Relaxed structures from a DFT study of the reaction O-H* + MoO2Cl2 → O-MoO2Cl* + HCl (first ligand exchange) on hydroxylated bixbyite Y2O3(111), with 3.1 bridging OH per nm²

They can include metastable forms and reference structures, such as a clean host or a free molecule. Learned potentials proposed many of the starting structures, and made any amorphous part.

A slab (ClH11MoO80Y48), relaxed in r2SCAN+rVV10 with the first 49 atoms held:
141
Lattice="14.9658 0 0 -7.4829 12.9608 0 0 0 27.5" pbc="T T F"
H -1.825 3.313 6.002
H 5.525 9.718 6.001
H -3.696 12.884 6
H 0.259 6.599 6.153
H -1.896 9.438 6.152
H 1.63 9.884 6.155
O -1.912 3.443 6.949
O 5.454 9.578 6.948
O -3.539 12.894 6.947
O 0.044 6.606 7.089
O -1.782 9.615 7.089
O 1.737 9.692 7.09
O 3.625 6.319 7.573
O -3.821 6.657 7.573
O 0.195 12.936 7.573
O 10.947 0.073 7.771
O 9.253 3.142 7.771
O 2.074 3.438 7.77
O 5.58 3.372 7.772
O 7.615 6.438 7.772
O 9.425 9.44 7.77
Y -1.958 5.546 8.085
Y 3.656 8.487 8.086
Y -1.699 11.879 8.085
Y 3.739 2.058 8.239
Y 7.326 2.067 8.162
Y 11.31 2.204 8.24
Y 9.509 5.306 8.162
Y 5.612 5.577 8.162
Y 7.398 8.688 8.24
Y 1.765 5.472 8.426
Y -0.001 8.637 8.362
Y -3.624 8.691 8.426
Y 1.857 11.748 8.427
Y 0.221 2.395 8.503
Y -5.519 11.567 8.505
Y 5.295 11.95 8.504
O 1.839 0.818 8.775
O 13.334 1.179 8.775
O 7.274 10.954 8.776
O 5.481 0.798 9.087
O 11.531 4.343 9.086
O -0.264 4.528 9.118
O 5.435 7.81 9.087
O 3.69 10.464 9.118
O -3.429 10.92 9.118
O -1.657 7.545 9.301
O 1.773 7.75 9.302
O -0.12 10.617 9.302
O 7.563 2.33 10.303
O 5.707 5.251 10.315
O 9.172 5.424 10.316
O 11.025 1.922 10.463
O 3.64 2.445 10.479
O 7.791 8.577 10.494
O 2.042 5.162 10.644
O 1.997 12.153 10.63
O 0.229 2.149 10.728
O -4.044 8.607 10.664
O -5.732 11.673 10.74
O 5.501 12.082 10.724
Y 2.102 0.944 11.109
Y 13.093 1.342 11.097
Y 7.244 10.666 11.091
Y 5.613 1.343 11.191
Y 10.988 4.175 11.172
Y 5.844 7.423 11.192
Y 0 4.325 11.322
Y -3.734 10.781 11.347
Y 3.73 10.803 11.315
Y 7.486 4.326 11.366
Y 9.126 1.219 11.468
Y 3.971 4.446 11.49
Y 1.87 7.294 11.538
Y 9.357 7.3 11.548
Y 0.238 10.946 11.515
Y -2.114 7.69 11.557
O -0.24 6.494 11.931
O 1.976 9.517 11.9
O -1.727 9.902 11.891
O 4.019 0.007 12.011
O 12.93 3.464 11.992
O 5.479 9.464 11.99
O 7.196 0.071 12.162
O 11.311 6.16 12.164
O 3.943 6.708 12.191
O 5.785 3.236 12.392
O 9.273 3.381 12.374
O 7.409 6.352 12.419
O 13.173 0.859 13.329
O 1.638 1.122 13.332
O 7.592 11.001 13.32
O 0.289 4.12 13.514
O 3.758 11.134 13.522
O 9.545 0.829 13.56
O 3.439 4.294 13.589
O -4.017 10.605 13.608
O 9.567 7.847 13.724
O 0.239 10.684 13.825
O 1.629 7.47 13.851
O -1.926 7.803 13.912
Y 2.176 9.655 14.142
Y -1.863 10.063 14.149
Y -1.739 3.112 14.191
Y -0.209 6.233 14.166
Y 5.585 9.863 14.195
Y -3.869 12.907 14.224
Y -0.008 0.026 14.275
Y 3.647 6.433 14.426
Y 11.229 6.379 14.397
Y 0.103 12.933 14.41
Y 9.352 3.015 14.527
Y 5.45 3.331 14.545
Y 9.056 9.809 14.532
Y 11.315 0.142 14.571
Y 1.954 3.087 14.57
Y 7.636 6.565 14.572
O -2.023 5.127 14.839
O -1.923 12.211 14.8
O 7.345 2.191 14.914
O 9.353 5.196 14.874
O 5.702 5.502 14.933
O 3.997 8.573 14.874
O 7.228 8.672 15.028
O 3.811 1.975 15.086
O 11.363 2.304 15.08
O -0.05 2.036 15.549
O 5.745 11.901 15.544
O -5.745 12.065 15.503
O 1.85 5.227 15.685
O 2.026 12.017 15.702
H -5.58 11.986 16.446
H -0.273 2.039 16.483
O -2.145 9.51 16.502
H 5.856 11.7 16.477
H 1.765 5.352 16.635
H 1.945 11.875 16.648
O -3.649 7.183 16.678
O -4.942 9.631 16.72
Mo -3.52 8.794 17.268
Cl -3.328 8.847 19.527

A slab (ClH11MoO80Y48), relaxed in r2SCAN+rVV10 with the first 49 atoms held:
141
Lattice="14.9658 0 0 -7.4829 12.9608 0 0 0 27.5" pbc="T T F"
H -1.825 3.313 6.002
H 5.525 9.718 6.001
H -3.696 12.884 6
H 0.259 6.599 6.153
H -1.896 9.438 6.152
H 1.63 9.884 6.155
O -1.912 3.443 6.949
O 5.454 9.577 6.948
O -3.539 12.894 6.947
O 0.044 6.606 7.089
O -1.782 9.615 7.089
O 1.737 9.692 7.09
O 3.625 6.319 7.573
O -3.821 6.657 7.573
O 0.195 12.936 7.573
O 10.947 0.073 7.771
O 9.253 3.141 7.771
O 2.074 3.438 7.77
O 5.58 3.372 7.772
O 7.615 6.438 7.772
O 9.425 9.44 7.77
Y -1.958 5.545 8.085
Y 3.656 8.487 8.086
Y -1.699 11.879 8.085
Y 3.739 2.058 8.239
Y 7.326 2.067 8.162
Y 11.31 2.204 8.24
Y 9.509 5.306 8.162
Y 5.612 5.577 8.162
Y 7.398 8.688 8.24
Y 1.765 5.472 8.426
Y -0.001 8.637 8.361
Y -3.624 8.691 8.426
Y 1.857 11.748 8.427
Y 0.221 2.395 8.503
Y -5.519 11.567 8.505
Y 5.295 11.95 8.504
O 1.839 0.818 8.775
O 13.335 1.179 8.775
O 7.274 10.954 8.776
O 5.481 0.798 9.087
O 11.531 4.343 9.086
O -0.263 4.528 9.118
O 5.435 7.81 9.087
O 3.69 10.464 9.118
O -3.429 10.92 9.118
O -1.657 7.545 9.301
O 1.773 7.75 9.302
O -0.12 10.617 9.302
O 7.561 2.328 10.305
O 5.713 5.251 10.317
O 9.179 5.427 10.322
O 11.026 1.921 10.463
O 3.64 2.444 10.482
O 7.799 8.577 10.501
O 2.045 5.162 10.644
O 1.99 12.155 10.625
O 0.231 2.148 10.73
O -4.042 8.604 10.667
O -5.732 11.676 10.736
O 5.497 12.086 10.72
Y 2.103 0.946 11.115
Y 13.093 1.343 11.099
Y 7.238 10.668 11.084
Y 5.614 1.348 11.191
Y 10.989 4.177 11.176
Y 5.86 7.42 11.202
Y 0.003 4.324 11.322
Y -3.748 10.784 11.333
Y 3.727 10.804 11.307
Y 7.491 4.334 11.38
Y 9.124 1.221 11.468
Y 3.976 4.448 11.492
Y 1.877 7.293 11.538
Y -2.111 7.677 11.545
Y 0.247 10.952 11.506
Y 9.356 7.293 11.576
O -0.238 6.493 11.936
O 1.972 9.518 11.892
O -1.731 9.903 11.883
O 4.025 0.004 12.02
O 12.933 3.465 11.994
O 5.469 9.471 11.969
O 7.185 0.066 12.172
O 11.332 6.166 12.168
O 3.95 6.708 12.191
O 5.785 3.237 12.394
O 9.277 3.362 12.363
O 7.42 6.347 12.439
O 13.175 0.861 13.33
O 1.647 1.12 13.34
O 7.584 11.032 13.297
O 0.299 4.111 13.51
O 3.742 11.144 13.507
O 9.537 0.815 13.563
O 3.441 4.296 13.592
O -4.016 10.604 13.59
O 9.595 7.851 13.75
O 1.638 7.472 13.845
O 0.226 10.675 13.814
O -1.893 7.827 13.953
Y 2.174 9.658 14.136
Y -1.876 10.051 14.073
Y -1.738 3.115 14.194
Y -0.183 6.22 14.175
Y 5.572 9.875 14.17
Y -3.859 12.901 14.236
Y -0.006 0.033 14.281
Y 3.661 6.439 14.426
Y 11.251 6.386 14.414
Y 0.094 12.923 14.416
Y 9.355 3.003 14.519
Y 5.454 3.334 14.546
Y 9.038 9.819 14.5
Y 11.315 0.14 14.567
Y 1.961 3.083 14.571
Y 7.649 6.556 14.651
O 9.403 5.167 14.805
O 7.34 2.176 14.911
O -1.998 5.13 14.851
O 5.699 5.498 14.939
O 3.989 8.585 14.87
O 7.203 8.683 14.918
O -1.928 12.148 14.865
O 3.823 1.967 15.084
O 11.366 2.297 15.077
O 5.742 11.903 15.54
O -5.727 12.053 15.497
O -0.045 2.042 15.553
O 1.836 5.237 15.677
O 2.017 11.992 15.695
H -5.59 11.943 16.442
H -0.27 2.05 16.488
H 5.848 11.689 16.47
H 1.755 5.357 16.627
H 1.952 11.861 16.645
O -3.79 7.198 16.68
O -5.367 9.487 16.778
O 8.426 6.959 17.03
Mo 9.796 7.893 17.463
Cl 10.069 7.986 19.717
